Relaxed structures: Imm2 SrSi6N8(010) on P21/c TaON(100)

2 cells of SrSi6N8(010) on 3 of TaON(100), with [001] along [010]; the film is strained by +4.7% and −1.3% in the plane and −0.4% along its normal. The learned potential PET-MAD placed the film on the substrate, for up to three pairs of terminations. DFT then relaxed up to 6 Å on each side of the interface, with the rest of the substrate held and the rest of the film rigid, and the same atoms of each slab alone.

The interface (112 N, 48 O, 48 Si, 8 Sr and 48 Ta atoms), relaxed in r2SCAN+rVV10:
264
Lattice="5.0313 0 0 0 15.5217 0 0 0 50.4" pbc="T T F"
O 1.169 0.209 6.649
O 1.349 2.797 6.648
O 1.169 5.383 6.649
O 1.349 7.971 6.648
O 1.169 10.557 6.649
O 1.349 13.145 6.648
Ta 2.158 1.401 7.791
Ta 0.357 3.987 7.794
Ta 2.158 6.575 7.791
Ta 0.357 9.161 7.794
Ta 2.158 11.749 7.791
Ta 0.357 14.335 7.794
N 3.767 0.172 8.382
N 3.779 2.757 8.384
N 3.767 5.346 8.382
N 3.779 7.931 8.384
N 3.767 10.519 8.382
N 3.779 13.105 8.384
N 1.295 0.059 9.136
N 1.22 2.645 9.136
N 1.295 5.233 9.136
N 1.22 7.819 9.136
N 1.295 10.406 9.136
N 1.22 12.993 9.136
Ta 2.793 3.986 9.748
Ta 2.793 9.16 9.748
Ta 2.793 14.334 9.748
Ta 4.754 1.399 9.751
Ta 4.754 6.573 9.751
Ta 4.754 11.747 9.751
O 3.395 2.288 10.876
O 4.152 4.876 10.875
O 3.395 7.462 10.876
O 4.152 10.049 10.875
O 3.395 12.636 10.876
O 4.152 15.223 10.875
O 0.858 1.373 11.529
O 1.659 3.96 11.528
O 0.858 6.547 11.529
O 1.659 9.134 11.528
O 0.858 11.721 11.529
O 1.659 14.308 11.528
Ta 2.291 2.242 12.633
Ta 0.225 4.829 12.633
Ta 2.291 7.416 12.633
Ta 0.225 10.003 12.633
Ta 2.291 12.59 12.633
Ta 0.225 15.177 12.633
N 3.742 0.995 13.364
N 3.805 3.582 13.364
N 3.742 6.169 13.364
N 3.805 8.756 13.364
N 3.742 11.343 13.364
N 3.805 13.93 13.364
N 1.29 0.886 13.923
N 1.226 3.473 13.923
N 1.29 6.06 13.923
N 1.226 8.647 13.923
N 1.29 11.234 13.923
N 1.226 13.821 13.923
Ta 4.807 2.226 14.655
Ta 2.74 4.813 14.655
Ta 4.807 7.4 14.655
Ta 2.74 9.987 14.655
Ta 4.807 12.574 14.655
Ta 2.74 15.161 14.655
O 4.168 0.496 15.779
O 3.379 3.083 15.779
O 4.168 5.67 15.779
O 3.379 8.257 15.779
O 4.168 10.844 15.779
O 3.379 13.431 15.779
O 0.864 2.208 16.397
O 1.652 4.795 16.397
O 0.864 7.382 16.397
O 1.652 9.969 16.397
O 0.864 12.556 16.397
O 1.652 15.143 16.397
Ta 0.225 0.478 17.521
Ta 2.291 3.065 17.521
Ta 0.225 5.652 17.521
Ta 2.291 8.239 17.521
Ta 0.225 10.826 17.521
Ta 2.291 13.413 17.521
N 3.742 1.818 18.252
N 3.805 4.405 18.252
N 3.742 6.992 18.252
N 3.805 9.579 18.252
N 3.742 12.166 18.252
N 3.805 14.753 18.252
N 1.29 1.709 18.811
N 1.226 4.296 18.811
N 1.29 6.883 18.811
N 1.226 9.47 18.811
N 1.29 12.057 18.811
N 1.226 14.644 18.811
Ta 2.74 0.463 19.543
Ta 4.807 3.049 19.543
Ta 2.74 5.636 19.543
Ta 4.807 8.223 19.543
Ta 2.74 10.81 19.543
Ta 4.807 13.397 19.543
O 4.179 1.297 20.646
O 3.353 3.881 20.62
O 4.203 6.48 20.634
O 3.398 9.106 20.696
O 4.147 11.655 20.71
O 3.359 14.225 20.672
O 0.85 3.045 21.24
O 1.668 0.449 21.273
O 1.686 5.627 21.273
O 0.898 8.212 21.275
O 0.823 13.374 21.334
O 1.647 10.813 21.354
Ta 0.204 1.333 22.377
Ta 2.308 3.887 22.372
Ta 0.265 6.461 22.371
Ta 2.321 9.081 22.432
Ta 2.271 14.246 22.424
Ta 0.115 11.659 22.481
N 3.888 5.145 23.01
N 3.802 0.043 23.12
N 3.77 2.654 23.063
N 3.806 7.735 23.054
N 3.625 12.959 23.226
N 3.758 10.369 23.362
N 1.307 2.595 23.58
N 1.269 0.041 23.655
N 1.321 7.697 23.688
N 1.181 10.308 23.73
N 1.312 5.133 23.76
N 1.089 12.989 23.829
Ta 2.917 6.282 24.286
Ta 2.737 1.423 24.394
Ta 2.555 11.72 24.401
Ta 4.953 8.869 24.452
Ta 4.859 3.772 24.563
Ta 4.87 14.553 24.559
O 4.629 1.605 25.04
O 2.967 3.57 25.344
O 3.335 7.891 25.449
O 4.278 5.605 25.504
O 3.08 14.989 25.461
O 3.331 12.535 25.951
N 0.873 8.76 26.248
N 0.56 15.36 26.418
N 0.549 3.226 26.467
N 3.439 10.061 26.557
N 2.847 1.567 26.667
Si 2.54 8.528 26.74
N 0.985 11.479 26.684
Si 4.8 1.566 26.787
Si 2.238 3.221 26.811
Si 2.254 15.45 26.848
Si 0.105 10.068 27.145
Si 2.617 11.533 27.106
Sr 4.737 5.648 27.994
N 2.79 7.58 28.096
N 2.729 4.042 28.177
N 2.687 14.832 28.308
Sr 0.056 13.502 28.386
N 3.083 11.958 28.603
Si 4.913 1.738 29.303
Si 4.998 9.597 29.471
Si 2.449 0.163 29.73
Si 2.443 3.344 29.695
Si 2.502 8.011 29.703
N 3.215 1.75 29.838
Si 2.553 11.125 29.924
N 0.702 0.365 30.044
N 0.693 3.15 30.009
N 3.311 9.548 30.034
N 0.764 8.15 30.059
N 0.81 10.952 30.17
N 3.274 7.023 30.944
N 3.227 4.218 31.018
N 3.25 14.83 31.04
N 0.747 13.439 31.149
N 0.747 5.644 31.153
N 3.263 11.974 31.245
Si 4.992 4.064 31.342
Si 5.018 7.223 31.349
Si 5.022 11.875 31.412
Si 4.993 15.009 31.372
Si 2.438 5.662 31.688
Si 2.438 13.423 31.688
N 0.296 0.138 32.867
Sr 2.481 1.787 32.866
N 0.295 3.426 32.868
N 0.296 7.899 32.867
Sr 2.481 9.548 32.866
N 0.295 11.187 32.868
Si 2.438 5.662 34.048
Si 2.438 13.423 34.048
Si 5.002 4.093 34.362
Si 5.003 7.234 34.362
Si 5.002 11.854 34.362
Si 5.003 14.995 34.362
N 0.744 5.664 34.586
N 0.744 13.425 34.586
N 3.253 4.253 34.691
N 3.256 7.069 34.692
N 3.253 12.014 34.691
N 3.256 14.83 34.692
N 0.739 0.373 35.66
N 0.737 3.191 35.659
N 0.739 8.134 35.66
N 0.737 10.952 35.659
N 3.26 1.78 35.763
N 3.26 9.541 35.763
Si 2.488 0.21 35.988
Si 2.486 3.351 35.988
Si 2.488 7.971 35.988
Si 2.486 11.112 35.988
Si 4.954 1.782 36.303
Si 4.954 9.542 36.303
N 2.811 4.019 37.482
Sr 4.996 5.667 37.48
N 2.811 7.307 37.483
N 2.811 11.779 37.482
Sr 4.996 13.428 37.48
N 2.811 15.068 37.483
Si 4.953 1.781 38.662
Si 4.953 9.542 38.662
Si 2.494 0.216 38.974
Si 2.495 3.348 38.974
Si 2.494 7.977 38.974
Si 2.495 11.109 38.974
N 3.268 1.781 39.205
N 3.268 9.542 39.205
N 0.744 0.379 39.299
N 0.745 3.184 39.301
N 0.744 8.139 39.299
N 0.745 10.945 39.301
N 3.255 4.255 40.27
N 3.254 7.067 40.269
N 3.255 12.016 40.27
N 3.254 14.828 40.269
N 0.72 5.662 40.375
N 0.72 13.423 40.375
Si 4.997 4.077 40.573
Si 4.997 7.248 40.572
Si 4.997 11.838 40.573
Si 4.997 15.009 40.572
Si 2.422 5.662 40.925
Si 2.422 13.423 40.925
N 0.311 0.203 42.087
N 0.313 3.366 42.09
N 0.311 7.964 42.087
N 0.313 11.127 42.09
Sr 2.511 1.788 42.188
Sr 2.511 9.549 42.188
Si 4.719 4.282 43.312
Si 2.372 5.664 43.308
Si 4.718 7.047 43.309
Si 4.719 12.043 43.312
Si 2.372 13.425 43.308
Si 4.718 14.808 43.309
N 3.143 4.184 43.748
N 0.633 5.666 43.743
N 3.144 7.145 43.745
N 3.143 11.944 43.748
N 0.633 13.427 43.743
N 3.144 14.905 43.745

The strained slab of Imm2 SrSi6N8(010) alone (64 N, 48 Si and 8 Sr atoms), relaxed in r2SCAN+rVV10:
120
Lattice="5.0313 0 0 0 15.5217 0 0 0 30.24" pbc="T T F"
N 3.136 1.757 6.539
N 3.136 9.517 6.539
N 0.607 0.278 6.567
N 0.607 3.235 6.568
N 0.607 8.039 6.567
N 0.607 10.995 6.568
Si 2.189 0.374 6.975
Si 4.867 1.756 7.002
Si 2.189 3.138 6.975
Si 2.189 8.135 6.975
Si 4.867 9.517 7.002
Si 2.189 10.899 6.976
Sr 0.003 5.637 8.091
Sr 0.003 13.398 8.091
N 2.814 4.056 8.204
N 2.814 7.217 8.203
N 2.814 11.817 8.204
N 2.814 14.978 8.203
Si 4.912 1.755 9.358
Si 4.912 9.515 9.358
Si 2.468 0.166 9.713
Si 2.468 3.344 9.713
Si 2.468 7.927 9.713
Si 2.467 11.105 9.713
N 3.215 1.755 9.921
N 3.215 9.516 9.921
N 0.724 0.351 10.02
N 0.725 3.158 10.022
N 0.725 8.111 10.021
N 0.724 10.919 10.022
N 3.244 4.231 10.997
N 3.245 7.038 10.995
N 3.244 11.991 10.997
N 3.245 14.799 10.995
N 0.736 5.635 11.087
N 0.736 13.396 11.087
Si 4.995 4.065 11.315
Si 4.995 7.205 11.314
Si 4.995 11.826 11.315
Si 4.995 14.966 11.314
Si 2.42 5.635 11.633
Si 2.42 13.396 11.633
N 0.278 0.111 12.812
Sr 2.463 1.76 12.81
N 0.278 3.399 12.813
N 0.278 7.872 12.812
Sr 2.463 9.521 12.81
N 0.278 11.16 12.813
Si 2.42 5.635 13.993
Si 2.42 13.396 13.993
Si 4.984 4.066 14.307
Si 4.985 7.207 14.307
Si 4.984 11.827 14.307
Si 4.985 14.968 14.307
N 0.726 5.637 14.531
N 0.726 13.398 14.531
N 3.235 4.226 14.636
N 3.238 7.042 14.637
N 3.235 11.987 14.636
N 3.238 14.803 14.637
N 0.721 0.346 15.604
N 0.72 3.164 15.604
N 0.721 8.107 15.604
N 0.72 10.925 15.604
N 3.243 1.754 15.708
N 3.243 9.514 15.708
Si 2.47 0.183 15.933
Si 2.469 3.324 15.933
Si 2.47 7.944 15.933
Si 2.469 11.085 15.933
Si 4.936 1.755 16.247
Si 4.936 9.515 16.247
N 2.793 3.992 17.427
Sr 4.979 5.64 17.425
N 2.793 7.28 17.428
N 2.793 11.752 17.427
Sr 4.979 13.401 17.425
N 2.793 15.041 17.428
Si 4.935 1.754 18.607
Si 4.935 9.515 18.607
Si 2.476 0.189 18.919
Si 2.477 3.321 18.918
Si 2.476 7.95 18.919
Si 2.477 11.082 18.918
N 3.25 1.754 19.15
N 3.25 9.515 19.15
N 0.726 0.352 19.244
N 0.727 3.157 19.246
N 0.726 8.113 19.244
N 0.727 10.918 19.246
N 3.237 4.228 20.215
N 3.236 7.04 20.214
N 3.237 11.989 20.215
N 3.236 14.801 20.214
N 0.702 5.635 20.319
N 0.702 13.396 20.319
Si 4.98 4.05 20.518
Si 4.979 7.221 20.516
Si 4.98 11.811 20.518
Si 4.979 14.982 20.516
Si 2.404 5.635 20.869
Si 2.404 13.396 20.869
N 0.293 0.176 22.031
N 0.295 3.339 22.034
N 0.293 7.937 22.031
N 0.295 11.1 22.034
Sr 2.493 1.761 22.133
Sr 2.493 9.522 22.133
Si 4.701 4.255 23.256
Si 2.354 5.637 23.253
Si 4.7 7.02 23.254
Si 4.701 12.016 23.256
Si 2.354 13.398 23.253
Si 4.7 14.781 23.254
N 3.126 4.157 23.693
N 0.616 5.639 23.688
N 3.126 7.118 23.69
N 3.126 11.917 23.693
N 0.616 13.4 23.688
N 3.126 14.879 23.69
